Relaxed structures from a DFT study of N on O's site in amorphous Ga-Zn oxide (Ga:Zn = 1:1)

They can include metastable forms and reference structures, such as a clean host or a free molecule. Learned potentials proposed many of the starting structures, and made any amorphous part.

A periodic cell (Ga36NO89Zn36, charge -1), relaxed in HSE06:
162
Lattice="12.6629 0 0 0 12.6629 0 0 0 12.6629" pbc="T T T"
Zn 4.111 6.514 0.033
Ga 1.273 5.175 0.108
O 12.051 12.064 0.052
O 0.923 6.976 0.19
Ga 0.554 10.655 0.288
Zn 2.337 0.485 0.433
O 9.276 0.839 0.437
O 6.546 1.548 0.391
Ga 3.586 9.921 0.408
Zn 7.642 12.468 0.368
O 3.551 1.99 0.52
O 2.292 11.194 0.458
Ga 10.882 0.399 1.147
Ga 12.28 7.897 1.08
O 11.905 1.946 1.241
O 8 3.726 1.293
O 0.435 4.162 1.441
O 8.836 6.358 1.386
Ga 6.971 6.381 1.496
Ga 7.703 9.505 1.544
Ga 9.543 4.593 1.611
O 0.388 9.479 1.681
O 7.09 11.208 1.707
O 4.124 6.508 2.043
O 6.529 8.151 2.047
O 3.728 9.336 2.101
O 1.457 0.64 2.182
Zn 6.845 2.55 2.218
Ga 3.807 2.242 2.316
O 11.57 6.894 2.382
Ga 0.67 2.369 2.453
O 5.13 3.45 2.451
O 9.315 9.208 2.484
O 10.473 12.204 2.72
Ga 4.836 8.052 2.781
O 4.316 0.515 2.864
O 10.558 4.225 3.04
Zn 12.282 5.184 3.01
Zn 9.816 7.335 3.031
Zn 1.861 9.37 2.963
O 2.368 3.056 3.058
Ga 4.614 5.071 3.123
O 6.433 5.615 3.086
Zn 6.085 12.223 3.109
Ga 2.629 12.651 3.439
Ga 10.123 10.523 3.482
O 7.298 1.156 3.551
Zn 9.086 0.397 3.882
O 2.516 10.89 3.972
O 12.656 2.494 4.19
O 8.878 6.407 4.36
O 1.373 8.12 4.351
Ga 7.532 5.256 4.539
O 4.768 8.269 4.593
O 11.504 10.016 4.571
O 5.952 10.988 4.56
O 8.862 11.247 4.636
Zn 10.123 3.315 4.706
O 8.092 3.524 4.709
O 3.717 5.258 4.688
O 0.649 5.253 4.785
Zn 1.681 3.471 4.857
Zn 4.246 10.245 4.864
O 2.337 0.659 5.114
Zn 2.287 6.535 5.062
Ga 12.448 8.523 5.135
Ga 7.007 2.115 5.215
Zn 12.259 1.05 5.286
O 10.213 1.325 5.318
O 11.195 7.218 5.339
O 5.314 2.636 5.462
Ga 7.446 10.507 5.543
O 7.649 8.663 5.679
Ga 6.077 7.687 5.803
Zn 1.814 11.51 5.77
O 6.459 5.877 5.91
Zn 3.853 1.468 5.981
Ga 11.966 5.669 5.997
Zn 9.193 7.348 6.016
Zn 4.588 4.35 6.211
O 10.841 4.252 6.266
O 0.099 12.193 6.327
O 7.621 0.865 6.448
Zn 11.404 10.739 6.449
O 2.712 3.166 6.473
O 3.23 10.418 6.549
Ga 9.423 0.62 6.869
O 12.554 9.153 6.94
O 2.486 7.022 6.975
O 4.625 0.1 7.093
O 7.123 10.966 7.295
O 10.007 11.607 7.341
O 5.343 8.118 7.435
Zn 3.377 8.653 7.387
Ga 9.818 4.738 7.729
N 9.048 6.452 7.714
Ga 6.348 12.629 7.695
O 8.317 3.695 7.79
Zn 7.16 5.274 7.848
O 12.222 6.15 7.763
O 5.252 4.491 8.001
Zn 0.59 0.133 8.129
O 0.308 2.098 8.126
Ga 1.869 3.039 8.073
Ga 3.739 11.359 8.115
Ga 12.376 7.916 8.278
Zn 6.553 9.467 8.491
O 9.741 1.256 8.623
Ga 2.237 6.321 8.617
O 2.412 12.478 8.755
Zn 5.236 2.813 8.935
O 1.594 4.633 8.906
Zn 5.244 6.699 8.917
O 6.481 1.327 8.988
Zn 8.127 2.324 9.111
O 3.12 9.688 9.059
O 5.365 11.248 9.09
Zn 11.342 2.267 9.206
Ga 9.3 7.47 9.227
Zn 10.264 11.904 9.232
O 3.185 2.565 9.354
O 10.721 4.248 9.394
O 10.998 8.384 9.42
Zn 12.517 5.103 9.606
O 0.975 7.352 9.553
O 8.117 8.815 9.6
O 12.132 12.293 9.575
O 6.874 6.018 9.751
O 3.62 6.233 9.791
O 5.608 8.426 10.036
Ga 2.862 0.916 10.123
Zn 3.399 4.383 10.502
Ga 4.105 9.226 10.485
O 10.118 10.791 10.782
Ga 5.593 11.845 10.794
O 8.227 3.474 10.868
Ga 9.66 4.65 10.897
O 9.392 6.454 10.863
Ga 11.312 9.443 10.94
O 4.452 0.602 11.038
O 5.181 3.433 10.968
Zn 8.319 10.18 10.997
Zn 6.59 4.725 11.119
Zn 6.978 7.589 11.066
Ga 12.446 0.395 11.166
O 11.505 1.971 11.156
O 7.318 11.799 11.248
Zn 1.444 8.039 11.282
O 0.428 9.743 11.347
O 1.543 0.871 11.374
O 0.209 4.442 11.443
O 4.704 10.513 11.757
O 3.294 8.357 11.987
Ga 5.042 2.019 12.133
O 3.002 5.011 12.3
Zn 8.383 2.428 12.513
Ga 11.916 3.225 12.511
O 6.159 6.208 12.51
Zn 9.424 7.471 12.538
O 11.03 8.449 12.498
O 7.977 8.838 12.466
O 10.348 4.253 12.597
